Relaxed structures: Fr2NaAlCl6

Films of Fr2NaAlCl6 with (110) faces were cut to different thicknesses. Each has the bulk's composition, and bare surfaces. Indices refer to the conventional cell of the ordered crystal (Fm-3m). The in-plane lattice was held at the bulk's, and all atoms relaxed.

Fr2NaAlCl6 (Fm-3m), relaxed in PBEsol:
{"group": "Fm-3m", "cell": {"a": 10.297}, "sites": [["Al", "4b", 0, 0, 0.5], ["Cl", "24e", 0, 0, 0.2727], ["Fr", "8c", 0.25, 0.25, 0.25], ["Na", "4a", 0, 0, 0]]}

The (110) surface of Fr2NaAlCl6 (Fm-3m), 7.3 Å film, relaxed in HSE06:
20
Lattice="7.4035 0 0 0 10.4702 0 0 0 19.9506" pbc="T T F"
Cl 2.039 0 6.588
Cl 5.365 0 6.588
Al 3.702 0 8.064
Fr 0 2.447 8.115
Fr 0 8.023 8.115
Cl 3.702 2.449 8.186
Cl 3.702 8.022 8.186
Na 3.702 5.235 8.463
Cl 2.104 0 9.891
Cl 5.299 0 9.891
Cl 1.597 5.235 10.06
Cl 5.806 5.235 10.06
Na 0 0 11.488
Cl 0 2.787 11.765
Fr 3.702 2.788 11.836
Cl 0 7.684 11.765
Fr 3.702 7.682 11.836
Al 0 5.235 11.887
Cl 1.663 5.235 13.363
Cl 5.74 5.235 13.363

The (110) surface of Fr2NaAlCl6 (Fm-3m), 7.3 Å film, relaxed in PBEsol:
20
Lattice="7.2814 0 0 0 10.2974 0 0 0 19.9506" pbc="T T F"
Cl 1.97 0 6.614
Cl 5.311 0 6.614
Al 3.641 0 8.085
Fr 0 2.391 8.191
Cl 3.641 2.42 8.208
Fr 0 7.906 8.191
Cl 3.641 7.877 8.208
Na 3.641 5.149 8.387
Cl 2.055 0 9.918
Cl 5.226 0 9.918
Cl 1.586 5.149 10.033
Cl 5.696 5.149 10.033
Na 0 0 11.564
Cl 0 2.729 11.742
Cl 0 7.569 11.742
Fr 3.641 2.758 11.76
Fr 3.641 7.54 11.76
Al 0 5.149 11.865
Cl 1.671 5.149 13.337
Cl 5.611 5.149 13.337

The (110) surface of Fr2NaAlCl6 (Fm-3m), 7.3 Å film, relaxed in r2SCAN:
20
Lattice="7.3522 0 0 0 10.3976 0 0 0 19.9506" pbc="T T F"
Cl 2.01 0 6.578
Cl 5.342 0 6.578
Al 3.676 0 8.054
Fr 0 2.446 8.13
Fr 0 7.951 8.13
Cl 3.676 2.446 8.186
Cl 3.676 7.952 8.186
Na 3.676 5.199 8.433
Cl 2.072 0 9.887
Cl 5.281 0 9.887
Cl 1.604 5.199 10.063
Cl 5.748 5.199 10.063
Na 0 0 11.517
Cl 0 2.753 11.764
Fr 3.676 2.752 11.82
Cl 0 7.644 11.764
Fr 3.676 7.645 11.82
Al 0 5.199 11.897
Cl 1.666 5.199 13.372
Cl 5.687 5.199 13.372

The (110) surface of Fr2NaAlCl6 (Fm-3m), 10.9 Å film, relaxed in HSE06:
30
Lattice="7.4035 0 0 0 10.4702 0 0 0 23.5914" pbc="T T F"
Cl 2.054 0 6.507
Cl 5.35 0 6.507
Al 3.702 0 8.011
Fr 0 2.404 8.049
Fr 0 8.066 8.049
Cl 3.702 2.472 8.12
Cl 3.702 7.998 8.12
Na 3.702 5.235 8.461
Cl 2.064 0 9.788
Cl 5.339 0 9.788
Cl 1.629 5.235 10.119
Cl 5.775 5.235 10.119
Na 0 0 11.796
Fr 3.702 2.555 11.796
Cl 0 2.896 11.796
Al 0 5.235 11.796
Cl 0 7.574 11.796
Fr 3.702 7.915 11.796
Cl 1.629 5.235 13.472
Cl 5.775 5.235 13.472
Cl 2.064 0 13.804
Cl 5.339 0 13.804
Na 3.702 5.235 15.13
Fr 0 2.404 15.543
Cl 3.702 2.472 15.472
Cl 3.702 7.998 15.472
Fr 0 8.066 15.543
Al 3.702 0 15.58
Cl 2.054 0 17.084
Cl 5.35 0 17.084

The (110) surface of Fr2NaAlCl6 (Fm-3m), 10.9 Å film, relaxed in PBEsol:
30
Lattice="7.2814 0 0 0 10.2974 0 0 0 23.5914" pbc="T T F"
Cl 1.982 0 6.565
Cl 5.3 0 6.565
Al 3.641 0 8.059
Fr 0 2.354 8.165
Cl 3.641 2.437 8.178
Fr 0 7.943 8.165
Cl 3.641 7.86 8.178
Na 3.641 5.149 8.417
Cl 2.016 0 9.846
Cl 5.266 0 9.846
Cl 1.624 5.149 10.124
Cl 5.657 5.149 10.124
Na 0 0 11.796
Fr 3.641 2.529 11.796
Cl 0 2.816 11.796
Al 0 5.149 11.796
Cl 0 7.482 11.796
Fr 3.641 7.768 11.796
Cl 1.624 5.149 13.467
Cl 5.657 5.149 13.467
Cl 2.016 0 13.745
Cl 5.266 0 13.745
Na 3.641 5.149 15.175
Fr 0 2.354 15.426
Cl 3.641 2.437 15.413
Fr 0 7.943 15.426
Cl 3.641 7.86 15.413
Al 3.641 0 15.532
Cl 1.982 0 17.027
Cl 5.3 0 17.027

The (110) surface of Fr2NaAlCl6 (Fm-3m), 10.9 Å film, relaxed in r2SCAN:
30
Lattice="7.3522 0 0 0 10.3976 0 0 0 23.5914" pbc="T T F"
Cl 2.024 0 6.518
Cl 5.328 0 6.518
Al 3.676 0 8.02
Fr 0 2.409 8.088
Cl 3.676 2.467 8.135
Cl 3.676 7.931 8.135
Fr 0 7.989 8.088
Na 3.676 5.199 8.43
Cl 2.035 0 9.808
Cl 5.318 0 9.808
Cl 1.633 5.199 10.119
Cl 5.719 5.199 10.119
Na 0 0 11.796
Fr 3.676 2.55 11.796
Cl 0 2.855 11.796
Al 0 5.199 11.796
Cl 0 7.543 11.796
Fr 3.676 7.848 11.796
Cl 1.633 5.199 13.472
Cl 5.719 5.199 13.472
Cl 2.035 0 13.783
Cl 5.318 0 13.783
Na 3.676 5.199 15.161
Fr 0 2.409 15.504
Cl 3.676 2.467 15.456
Cl 3.676 7.931 15.456
Fr 0 7.989 15.504
Al 3.676 0 15.572
Cl 2.024 0 17.073
Cl 5.328 0 17.073

The (110) surface of Fr2NaAlCl6 (Fm-3m), 14.6 Å film, relaxed in HSE06:
40
Lattice="7.4035 0 0 0 10.4702 0 0 0 27.2321" pbc="T T F"
Cl 2.052 0 6.49
Cl 5.352 0 6.49
Al 3.702 0 7.991
Fr 0 2.409 8.023
Fr 0 8.061 8.023
Cl 3.702 2.463 8.101
Cl 3.702 8.007 8.101
Na 3.702 5.235 8.425
Cl 2.064 0 9.778
Cl 5.339 0 9.778
Cl 1.619 5.235 10.06
Cl 5.785 5.235 10.06
Na 0 0 11.743
Cl 0 2.889 11.75
Cl 0 7.581 11.75
Fr 3.702 2.588 11.759
Al 0 5.235 11.769
Fr 3.702 7.882 11.759
Cl 1.672 5.235 13.395
Cl 5.732 5.235 13.395
Cl 2.03 0 13.837
Cl 5.373 0 13.837
Al 3.702 0 15.463
Cl 3.702 2.346 15.482
Fr 0 2.647 15.473
Na 3.702 5.235 15.489
Fr 0 7.823 15.473
Cl 3.702 8.124 15.482
Cl 2.083 0 17.172
Cl 5.321 0 17.172
Cl 1.638 5.235 17.454
Cl 5.766 5.235 17.454
Na 0 0 18.807
Cl 0 2.772 19.131
Cl 0 7.698 19.131
Fr 3.702 2.826 19.209
Al 0 5.235 19.241
Fr 3.702 7.644 19.209
Cl 1.65 5.235 20.742
Cl 5.754 5.235 20.742

The (110) surface of Fr2NaAlCl6 (Fm-3m), 14.6 Å film, relaxed in PBEsol:
40
Lattice="7.2814 0 0 0 10.2974 0 0 0 27.2321" pbc="T T F"
Cl 1.981 0 6.578
Cl 5.3 0 6.578
Al 3.641 0 8.071
Fr 0 2.359 8.169
Cl 3.641 2.431 8.191
Fr 0 7.939 8.169
Cl 3.641 7.867 8.191
Na 3.641 5.149 8.405
Cl 2.017 0 9.866
Cl 5.265 0 9.866
Cl 1.615 5.149 10.092
Cl 5.667 5.149 10.092
Na 0 0 11.793
Fr 3.641 2.553 11.787
Cl 0 2.811 11.779
Al 0 5.149 11.791
Cl 0 7.487 11.779
Fr 3.641 7.745 11.787
Cl 1.665 5.149 13.414
Cl 5.617 5.149 13.414
Cl 1.976 0 13.818
Cl 5.306 0 13.818
Al 3.641 0 15.441
Fr 0 2.596 15.445
Na 3.641 5.149 15.439
Fr 0 7.702 15.445
Cl 3.641 2.338 15.453
Cl 3.641 7.959 15.453
Cl 2.026 0 17.14
Cl 5.255 0 17.14
Cl 1.624 5.149 17.366
Cl 5.658 5.149 17.366
Na 0 0 18.827
Cl 0 2.718 19.041
Cl 0 7.579 19.041
Fr 3.641 2.79 19.063
Fr 3.641 7.507 19.063
Al 0 5.149 19.161
Cl 1.66 5.149 20.654
Cl 5.622 5.149 20.654

The (110) surface of Fr2NaAlCl6 (Fm-3m), 14.6 Å film, relaxed in r2SCAN:
40
Lattice="7.3522 0 0 0 10.3976 0 0 0 27.2321" pbc="T T F"
Cl 2.022 0 6.511
Cl 5.33 0 6.511
Al 3.676 0 8.01
Fr 0 2.413 8.072
Cl 3.676 2.459 8.127
Cl 3.676 7.939 8.127
Fr 0 7.985 8.072
Na 3.676 5.199 8.406
Cl 2.036 0 9.807
Cl 5.316 0 9.807
Cl 1.624 5.199 10.074
Cl 5.728 5.199 10.074
Na 0 0 11.761
Fr 3.676 2.576 11.771
Cl 0 2.848 11.761
Al 0 5.199 11.783
Cl 0 7.549 11.761
Fr 3.676 7.822 11.771
Cl 1.674 5.199 13.413
Cl 5.679 5.199 13.413
Cl 2.002 0 13.819
Cl 5.35 0 13.819
Al 3.676 0 15.449
Cl 3.676 2.351 15.471
Fr 0 2.623 15.461
Na 3.676 5.199 15.471
Fr 0 7.775 15.461
Cl 3.676 8.047 15.471
Cl 2.052 0 17.158
Cl 5.3 0 17.158
Cl 1.64 5.199 17.425
Cl 5.712 5.199 17.425
Na 0 0 18.826
Cl 0 2.74 19.105
Cl 0 7.658 19.105
Fr 3.676 2.786 19.16
Al 0 5.199 19.222
Fr 3.676 7.612 19.16
Cl 1.654 5.199 20.721
Cl 5.698 5.199 20.721
